Relaxed surfaces of KInS2 (I4/mcm)

Miller indices refer to the conventional cell with roughly a = 7.6 Å, c = 6.6 Å. A slab's termination, or an adsorbate's site, needn't be the most stable one. Unless it was free, the lattice is the bulk crystal's, which may come from another functional.

A (110) slab (6 In, 6 K and 12 S atoms), relaxed in r2SCAN+rVV10:
24
Lattice="6.3051 0 0 -2.8376 5.6304 0 0 0 31.666" pbc="T T F"
K 0.867 1.408 7.84
S 4.019 1.408 8.404
In 4.806 2.843 10.302
S 0.981 3.215 10.324
S -2.085 5.231 10.324
In 0.395 5.603 10.302
S 4.019 1.408 12.173
K 0.867 1.408 13.062
K 2.601 4.223 13.083
S -0.552 4.223 13.966
S 5.596 0.432 15.833
S 2.442 2.383 15.833
In -1.412 2.817 15.833
In 0.308 5.629 15.833
S -0.552 4.223 17.7
K 0.867 1.408 18.604
K 2.601 4.223 18.583
S 4.019 1.408 19.493
S 0.981 3.215 21.342
S -2.085 5.231 21.342
In 4.806 2.843 21.364
In 0.395 5.603 21.364
S 4.019 1.408 23.262
K 0.867 1.408 23.826

A (100) slab (6 In, 6 K and 12 S atoms), relaxed in r2SCAN+rVV10:
24
Lattice="6.6125 0 0 0 7.5924 0 0 0 25.7569" pbc="T T F"
S 3.306 1.381 7.682
S 0 6.212 7.682
In 1.653 0 8.901
In 4.959 0 8.901
K 1.653 3.796 9.07
K 4.959 3.796 9.07
S 0 1.328 10.236
S 3.306 6.264 10.236
S 3.306 2.477 11.571
S 0 5.115 11.571
K 1.653 0 12.878
K 4.959 0 12.878
In 1.653 3.796 12.878
In 4.959 3.796 12.878
S 0 2.477 14.186
S 3.306 5.115 14.186
S 3.306 1.328 15.521
S 0 6.264 15.521
K 1.653 3.796 16.687
K 4.959 3.796 16.687
In 1.653 0 16.855
In 4.959 0 16.855
S 0 1.381 18.075
S 3.306 6.212 18.075

A (301) slab (10 In, 10 K and 20 S atoms), relaxed in r2SCAN+rVV10:
40
Lattice="7.5924 0 0 -3.7962 10.6204 0 0 0 27.4469" pbc="T T F"
K 3.861 5.778 7.393
S 6.047 0.775 7.645
S -1.213 5.058 8.815
S -2.537 8.388 8.833
In -0.915 2.763 8.91
K 3.589 0.136 9.45
In 3.676 10.357 9.385
S 1.076 1.801 10.077
S 2.425 5.407 10.094
K -0.061 7.354 10.658
In 3.806 7.372 10.756
S 5.112 2.27 11.278
S 2.387 9.34 11.275
In 3.779 4.285 11.818
K 0.005 4.332 11.95
S -1.317 9.784 12.495
S 5.09 6.282 12.569
K 0.016 1.154 13.072
In 3.804 1.172 13.143
S 2.509 3.197 13.685
S 1.287 6.676 13.762
In -0.008 8.7 14.304
K 3.781 8.718 14.375
S 6.299 3.59 14.878
S 5.113 0.088 14.952
K 3.792 5.54 15.497
In 0.017 5.587 15.629
S 1.409 0.532 16.172
S -1.316 7.602 16.169
In -0.01 2.5 16.691
K 3.857 2.518 16.789
S 1.371 4.465 17.353
S 2.72 8.071 17.37
K 0.208 9.737 17.997
In 3.916 10.136 18.062
In 4.711 7.11 18.537
S 6.333 1.484 18.614
S 5.009 4.814 18.632
S -2.251 9.097 19.802
K -0.065 4.095 20.054

A (110) slab (8 In, 8 K and 16 S atoms), relaxed in r2SCAN+rVV10 with the first 12 atoms held:
32
Lattice="6.3051 0 0 -2.8376 5.6304 0 0 0 37.0346" pbc="T T F"
In 3.153 0 15.833
S 5.588 0.442 15.833
S 2.451 2.373 15.833
In -1.419 2.815 15.833
S -0.552 4.223 17.675
K 0.867 1.408 18.517
K 2.601 4.223 18.517
S 4.019 1.408 19.36
In 3.153 0 21.202
In -1.419 2.815 21.202
S 1.016 3.257 21.202
S -2.12 5.189 21.202
K 0.867 1.408 7.84
S 4.019 1.408 8.404
In 4.806 2.843 10.302
S 0.981 3.215 10.324
S -2.085 5.231 10.324
In 0.395 5.603 10.302
S 4.019 1.408 12.173
K 0.867 1.408 13.062
K 2.601 4.223 13.083
S -0.552 4.223 13.966
S 4.019 1.408 23.068
K 0.867 1.408 23.951
K 2.601 4.223 23.973
S -0.552 4.223 24.862
In 3.072 0.028 26.733
S 5.553 0.4 26.711
S 2.486 2.416 26.711
In -1.338 2.788 26.733
S -0.552 4.223 28.631
K 2.601 4.223 29.194
